BaSrBiAt (R3m)

The starting structure is a guess, made by putting other elements into another crystal's structure, with its cell estimated from like compounds, by learned potentials and a fit to DFT's volumes.

How was it computed?
We optimised the atoms and lattice with plane-wave HSE06 in our DFT code, keeping the symmetry. We then ran r2SCAN+D4+SOC (our DFT code) on the result. For comparison we relaxed it with r2SCAN (our DFT code) and the machine-learned potential PET-MAD-S 1.6.

Computing times, on virtual CPUs of a shared AMD EPYC server
Method | k-points | One run
HSE06 (our DFT code) | 6×6×6 | 62 s on 8 CPUs
HSE06 (VASP) | 3×3×3 | not given
r2SCAN (our DFT code) | 6×6×6 | 72 s on 1 CPU
rMS-RPBEl (VASP) | 6×6×6 | not given
r2SCAN+D4+SOC (our DFT code) | 6×6×6 | 2.2 min on 2 CPUs
sX-LDA (VASP) | 3×3×3 | not given
PET-MAD-S 1.6 | n/a | under 1 s on 1 CPU
One run is the wall time to compute the 4-atom cell from scratch, at fixed geometry with those k-points, plus any analysis of its bands, orbitals and charges, which differs between methods. Semilocal runs correct the energies, forces and stresses of HSE06 (VASP) and sX-LDA (VASP) for a coarse k-mesh, and a single run's time leaves them out.

Spin-orbit coupling splits the 6p bands of At by 2 eV or more, so the gaps, masses and densities of states of a method without it are rough.

Where are the atoms?
The crystal is trigonal (R3m). Its primitive cell in extended XYZ format, in Å:
4
Lattice="-5.0579 0 0 -2.5289 -4.3803 0 2.5289 1.4601 8.274" pbc="T T T"
Sr -2.529 -1.46 4.81
Ba 0 0 0.007
Bi 0 0 6.436
At -5.058 -2.92 2.486

What is known of its stability?
At 0 K, PBEsol in our DFT code finds no imaginary vibration at the zone centre.

What does the calculation predict?
Property | Method and value
Band gap (eV) | HSE06 gives 1.41, r2SCAN gives 1.32, r2SCAN+D4+SOC gives 0.87
Formation energy (eV/atom) | HSE06 gives −1.517, r2SCAN gives −1.551, PET-MAD-S 1.6 gives −1.483
Volume per atom (Å³) | HSE06 gives 45.83, r2SCAN gives 45.81, PET-MAD-S 1.6 gives 46.04
Bulk modulus (GPa) | PET-MAD-S 1.6 gives 21
Harmonic-mean electron mass (m_e) | r2SCAN gives 0.182, r2SCAN+D4+SOC gives 0.158
Harmonic-mean hole mass (m_e) | r2SCAN gives 0.48, r2SCAN+D4+SOC gives 0.30
Shear modulus (GPa) | PET-MAD-S 1.6 gives 12

In HSE06 the gap is direct; the valence edge is mainly Bi p; the conduction edge is mainly At s and Bi s.